Relaxed structures from a DFT study of one In atom on free-standing pristine monolayer 1T-HfS2

They can include metastable forms and reference structures, such as a clean host or a free molecule. Learned potentials proposed many of the starting structures, and made any amorphous part.

A slab (Hf16InS32, net moment 1 μB), relaxed in r2SCAN+rVV10:
49
Lattice="14.5334 0 0 -7.2667 12.5863 0 0 0 17" pbc="T T F"
S 6.366 12.064 6.045
S 0.935 2.627 6.059
S 4.561 2.631 6.119
S 8.161 2.632 6.103
S 11.787 2.634 6.081
S -0.906 5.769 6.093
S 2.737 5.762 6.11
S 6.363 5.75 6.108
S 9.978 5.765 6.114
S -2.726 8.916 6.088
S 0.91 8.918 6.098
S 4.553 8.892 6.059
S 8.175 8.892 6.079
S -4.524 12.08 6.069
S -0.909 12.079 6.112
S 2.706 12.084 6.07
Hf -0.905 1.603 7.437
Hf -6.34 10.999 7.437
Hf 4.517 11.004 7.429
Hf 2.752 1.593 7.517
Hf 9.952 1.596 7.517
Hf -2.728 4.73 7.53
Hf 0.908 4.731 7.535
Hf 6.353 7.826 7.515
Hf -4.536 7.865 7.537
Hf -0.913 7.869 7.531
Hf 2.719 7.866 7.529
Hf -2.721 11.016 7.533
Hf 0.896 11.009 7.53
Hf 6.356 1.572 7.58
Hf 4.534 4.72 7.568
Hf 8.177 4.725 7.579
S 0.881 0.511 8.945
S -0.913 3.642 8.948
S -4.572 9.982 8.949
S 2.749 9.981 8.943
S 6.355 9.995 8.947
S 4.521 0.52 8.997
S 8.189 0.517 8.982
S 11.833 0.507 8.953
S 2.711 3.663 8.989
S 6.352 3.673 9.004
S 10.003 3.659 8.99
S -2.727 6.815 8.974
S 0.909 6.82 8.983
S 4.54 6.834 8.978
S 8.165 6.835 8.997
S -0.908 9.966 8.978
In 6.34 12.059 10.955

A slab (Hf16InS32, net moment 1 μB), relaxed in r2SCAN+rVV10:
49
Lattice="14.5334 0 0 -7.2667 12.5863 0 0 0 17" pbc="T T F"
S 0.826 2.631 6.033
S 4.543 2.624 6.011
S -4.576 11.988 6.035
S 8.156 2.624 6.117
S 11.751 2.622 6.1
S 2.681 5.742 6.11
S -0.973 5.753 6.123
S 6.349 5.753 6.118
S -2.771 8.87 6.121
S 0.86 8.889 6.106
S 4.508 8.889 6.115
S 8.145 8.868 6.1
S -0.954 12.038 6.109
S 2.684 12.048 6.117
S 6.318 12.04 6.107
S 9.951 5.747 6.152
Hf 2.687 1.554 7.295
Hf 6.35 1.567 7.503
Hf 13.553 1.569 7.507
Hf 0.843 4.719 7.518
Hf 4.531 4.719 7.503
Hf 2.687 7.852 7.544
Hf -2.76 10.962 7.52
Hf 0.875 10.991 7.545
Hf 4.502 10.992 7.539
Hf 8.134 10.958 7.508
Hf 9.954 1.55 7.568
Hf 8.147 4.706 7.591
Hf 11.76 4.706 7.59
Hf -0.947 7.848 7.573
Hf 6.319 7.849 7.567
Hf 9.954 7.837 7.591
S 0.922 0.535 8.927
S 4.453 0.538 8.922
S 2.69 3.594 8.922
S 8.116 0.511 8.994
S 11.79 0.506 8.982
S -0.922 3.634 8.983
S 6.294 3.636 8.979
S 9.953 3.643 9.021
S -2.757 6.801 9.038
S 0.878 6.779 8.987
S 4.499 6.776 8.993
S 8.129 6.801 9.023
S 2.689 9.945 8.983
S -4.582 9.975 8.984
S -0.958 9.961 8.986
S 6.331 9.961 8.981
In 2.664 1.545 10.989

A slab (Hf16InS32, net moment 1 μB), relaxed in r2SCAN+rVV10:
49
Lattice="14.5334 0 0 -7.2667 12.5863 0 0 0 17" pbc="T T F"
S 8.157 8.902 6.009
S -4.513 12.118 6.033
S 6.29 12.12 6.031
S 0.888 2.658 6.107
S 4.549 2.661 6.101
S 11.76 2.664 6.099
S -0.937 5.802 6.116
S 2.712 5.8 6.115
S 6.349 5.773 6.115
S 9.962 5.773 6.118
S -2.747 8.957 6.112
S 0.886 8.96 6.108
S 4.522 8.956 6.107
S -0.911 12.114 6.124
S 2.685 12.115 6.12
S 8.154 2.658 6.153
Hf 8.153 11.045 7.291
Hf 2.733 1.624 7.508
Hf 13.576 1.627 7.507
Hf 0.888 4.755 7.539
Hf -0.924 7.895 7.547
Hf 2.7 7.896 7.543
Hf 6.333 7.864 7.5
Hf 9.975 7.866 7.502
Hf -2.717 11.06 7.521
Hf 4.491 11.06 7.516
Hf 6.348 1.611 7.592
Hf 9.963 1.61 7.59
Hf 8.155 4.741 7.593
Hf -2.743 4.752 7.568
Hf 4.517 4.751 7.566
Hf 0.887 11.045 7.575
S 0.887 0.496 8.926
S -4.615 10.021 8.92
S 6.392 10.023 8.919
S 4.494 0.543 8.985
S 8.156 0.55 9.039
S 11.816 0.543 8.982
S -0.92 3.684 8.981
S 2.697 3.685 8.982
S 6.331 3.708 9.023
S 9.979 3.708 9.023
S 0.889 6.847 8.984
S -2.762 6.865 8.994
S 4.539 6.866 8.991
S 8.154 6.881 8.977
S -0.949 9.998 8.99
S 2.727 9.997 8.986
In -6.385 11.06 10.991
